Relaxed structures: Fm-3m HoTe(100) on Pnnm CuSe2(101)

9 cells of HoTe(100) on 4 of CuSe2(101), with [01-1] along [010]; the film is strained by −3.3% and −4.1% in the plane and +0.5% along its normal. The learned potential PET-MAD placed the film on the substrate, for up to three pairs of terminations. DFT then relaxed up to 6 Å on each side of the interface, with the rest of the substrate held and the rest of the film rigid, and the same atoms of each slab alone.

The interface (32 Cu, 36 Ho, 64 Se and 36 Te atoms), relaxed in r2SCAN+rVV10:
168
Lattice="12.3906 0 0 0 12.4942 0 0 0 38.4" pbc="T T F"
Se 0.744 2.771 7.188
Se 6.939 2.771 7.188
Se 2.354 5.896 7.192
Se 8.549 5.896 7.192
Se 0.744 9.018 7.188
Se 6.939 9.018 7.188
Se 2.354 12.143 7.192
Se 8.549 12.143 7.192
Cu 0.123 0.475 7.961
Cu 6.319 0.475 7.961
Cu 2.972 3.603 7.965
Cu 9.168 3.603 7.965
Cu 0.123 6.722 7.961
Cu 6.319 6.722 7.961
Cu 2.972 9.85 7.965
Cu 9.168 9.85 7.965
Se 3.843 1.189 8.196
Se 10.038 1.189 8.196
Se 5.45 4.31 8.193
Se 11.645 4.31 8.193
Se 3.843 7.436 8.196
Se 10.038 7.436 8.196
Se 5.45 10.557 8.193
Se 11.645 10.557 8.193
Se 0.748 0.565 10.328
Se 6.943 0.565 10.328
Se 2.347 3.689 10.33
Se 8.543 3.689 10.33
Se 0.748 6.812 10.328
Se 6.943 6.812 10.328
Se 2.347 9.936 10.33
Se 8.543 9.936 10.33
Cu 3.143 1.328 10.732
Cu 9.338 1.328 10.732
Cu 6.147 4.447 10.726
Cu 12.343 4.447 10.726
Cu 3.143 7.575 10.732
Cu 9.338 7.575 10.732
Cu 6.147 10.694 10.726
Cu 12.343 10.694 10.726
Se 5.467 2.075 11.348
Se 11.663 2.075 11.348
Se 3.826 5.199 11.348
Se 10.022 5.199 11.348
Se 5.467 8.322 11.348
Se 11.663 8.322 11.348
Se 3.826 11.446 11.348
Se 10.022 11.446 11.348
Se 8.498 1.393 13.272
Se 0.794 10.807 13.296
Se 0.74 4.608 13.367
Se 6.958 4.581 13.382
Se 8.533 7.677 13.643
Cu 6.14 2.234 13.72
Cu 12.296 2.279 13.737
Cu 9.332 5.248 13.735
Cu 3.109 5.344 13.737
Se 6.963 10.836 13.653
Cu 9.33 11.455 13.739
Cu 3.164 11.61 13.746
Cu 12.378 8.417 13.761
Cu 6.188 8.521 13.81
Se 2.323 7.721 13.875
Se 2.24 1.493 14.151
Se 11.65 12.384 14.195
Se 5.425 6.197 14.258
Se 9.937 2.858 14.445
Se 3.957 3.151 14.447
Se 11.587 6.08 14.447
Se 10.157 9.208 14.521
Se 5.392 12.49 14.525
Se 3.93 9.402 14.595
Cu 1.399 2.341 16.226
Cu 0.154 12.447 16.307
Cu 9.386 1.864 16.634
Cu 5.751 6.008 16.551
Cu 11.666 5.435 16.679
Cu 3.612 10.285 16.83
Cu 5.376 0.233 16.861
Cu 10.323 8.881 16.905
Se 8.269 10.04 17.443
Se 1.226 4.373 17.527
Se 7.988 5.948 17.532
Se 6.377 8.173 17.541
Se 12.254 10.206 17.454
Se 3.591 1.759 17.648
Se 11.733 1.938 17.593
Se 9.637 4.119 17.563
Se 2.1 12.141 17.62
Se 9.847 12.173 17.551
Se 7.254 1.542 17.695
Se 5.247 3.944 17.74
Se 2.294 8.408 17.668
Se 3.698 6.365 17.791
Se 11.059 7.031 18.356
Se 5.279 11.02 18.569
Ho 8.64 7.987 19.327
Ho 12.034 12.289 19.295
Ho 7.471 3.801 19.408
Ho 3.189 4.096 19.502
Ho 11.597 4.162 19.49
Ho 4.473 8.469 19.52
Ho 7.81 11.955 19.45
Ho 0.396 8.593 19.637
Ho 3.558 0.115 19.867
Te 9.535 1.734 21.031
Te 10.591 10.162 21.048
Te 1.248 1.929 21.096
Te 5.479 1.927 21.205
Te 5.259 5.895 21.196
Te 1.176 5.99 21.186
Te 9.333 5.677 21.287
Te 6.827 9.539 21.294
Te 2.451 10.173 21.251
Ho 7.456 1.82 23.518
Ho 11.505 1.827 23.468
Ho 3.266 5.93 23.54
Ho 11.494 5.903 23.525
Ho 3.28 1.851 23.563
Ho 7.348 5.945 23.559
Ho 11.523 10.119 23.881
Ho 7.405 10.098 24.041
Ho 3.255 10.134 24.06
Te 1.165 12.29 24.527
Te 5.338 12.272 24.511
Te 9.473 12.258 24.545
Te 1.181 3.87 24.555
Te 5.334 3.866 24.608
Te 9.454 3.856 24.616
Te 1.167 7.97 24.567
Te 5.291 7.971 24.64
Te 9.471 7.966 24.578
Te 3.239 1.78 27.089
Te 7.369 1.78 27.089
Te 11.499 1.78 27.089
Te 3.239 5.945 27.089
Te 7.369 5.945 27.089
Te 11.499 5.945 27.089
Te 3.239 10.11 27.089
Te 7.369 10.11 27.089
Te 11.499 10.11 27.089
Ho 1.175 3.861 27.971
Ho 5.305 3.861 27.971
Ho 9.435 3.861 27.971
Ho 1.175 8.025 27.971
Ho 5.305 8.025 27.971
Ho 9.435 8.025 27.971
Ho 1.175 12.19 27.971
Ho 5.305 12.19 27.971
Ho 9.435 12.19 27.971
Ho 3.24 1.78 30.184
Ho 7.371 1.78 30.184
Ho 11.501 1.78 30.184
Ho 3.24 5.945 30.184
Ho 7.371 5.945 30.184
Ho 11.501 5.945 30.184
Ho 3.24 10.11 30.184
Ho 7.371 10.11 30.184
Ho 11.501 10.11 30.184
Te 1.175 3.864 31.093
Te 5.306 3.864 31.093
Te 9.436 3.864 31.093
Te 1.175 8.029 31.093
Te 5.306 8.029 31.093
Te 9.436 8.029 31.093
Te 1.175 12.194 31.093
Te 5.306 12.194 31.093
Te 9.436 12.194 31.093

The strained slab of Fm-3m HoTe(100) alone (36 Ho and 36 Te atoms), relaxed in r2SCAN+rVV10:
72
Lattice="12.3906 0 0 0 12.4942 0 0 0 24" pbc="T T F"
Te 3.236 1.783 6.836
Te 7.366 1.783 6.834
Te 11.496 1.783 6.836
Te 3.236 5.949 6.835
Te 7.366 5.948 6.832
Te 11.496 5.948 6.833
Te 3.236 10.113 6.835
Te 7.366 10.113 6.831
Te 11.496 10.113 6.833
Ho 9.431 12.194 7.65
Ho 1.17 3.866 7.651
Ho 5.301 3.866 7.651
Ho 9.43 3.867 7.65
Ho 1.17 8.031 7.65
Ho 5.302 8.031 7.65
Ho 9.431 8.03 7.65
Ho 1.17 12.195 7.651
Ho 5.301 12.195 7.65
Ho 3.236 1.784 9.945
Ho 7.365 1.784 9.943
Ho 11.496 1.784 9.944
Ho 3.236 5.949 9.944
Ho 7.366 5.949 9.941
Ho 11.495 5.949 9.942
Ho 3.236 10.114 9.943
Ho 7.366 10.113 9.941
Ho 11.495 10.113 9.942
Te 1.17 3.867 10.677
Te 5.301 3.867 10.677
Te 9.43 3.867 10.677
Te 1.17 8.031 10.677
Te 5.301 8.031 10.677
Te 9.43 8.031 10.677
Te 1.17 12.195 10.677
Te 5.301 12.195 10.677
Te 9.43 12.196 10.677
Te 3.233 1.787 13.294
Te 7.363 1.787 13.294
Te 11.493 1.787 13.294
Te 3.233 5.951 13.294
Te 7.363 5.951 13.294
Te 11.493 5.951 13.294
Te 3.233 10.116 13.294
Te 7.363 10.116 13.294
Te 11.493 10.116 13.294
Ho 1.169 3.867 14.176
Ho 5.299 3.867 14.176
Ho 9.429 3.867 14.176
Ho 1.169 8.032 14.176
Ho 5.299 8.032 14.176
Ho 9.429 8.032 14.176
Ho 1.169 12.197 14.176
Ho 5.299 12.197 14.176
Ho 9.429 12.197 14.176
Ho 3.234 1.787 16.389
Ho 7.364 1.787 16.389
Ho 11.494 1.787 16.389
Ho 3.234 5.952 16.389
Ho 7.364 5.952 16.389
Ho 11.494 5.952 16.389
Ho 3.234 10.116 16.389
Ho 7.364 10.116 16.389
Ho 11.494 10.116 16.389
Te 1.169 3.871 17.298
Te 5.299 3.871 17.298
Te 9.429 3.871 17.298
Te 1.169 8.035 17.298
Te 5.299 8.035 17.298
Te 9.429 8.035 17.298
Te 1.169 12.2 17.298
Te 5.299 12.2 17.298
Te 9.429 12.2 17.298
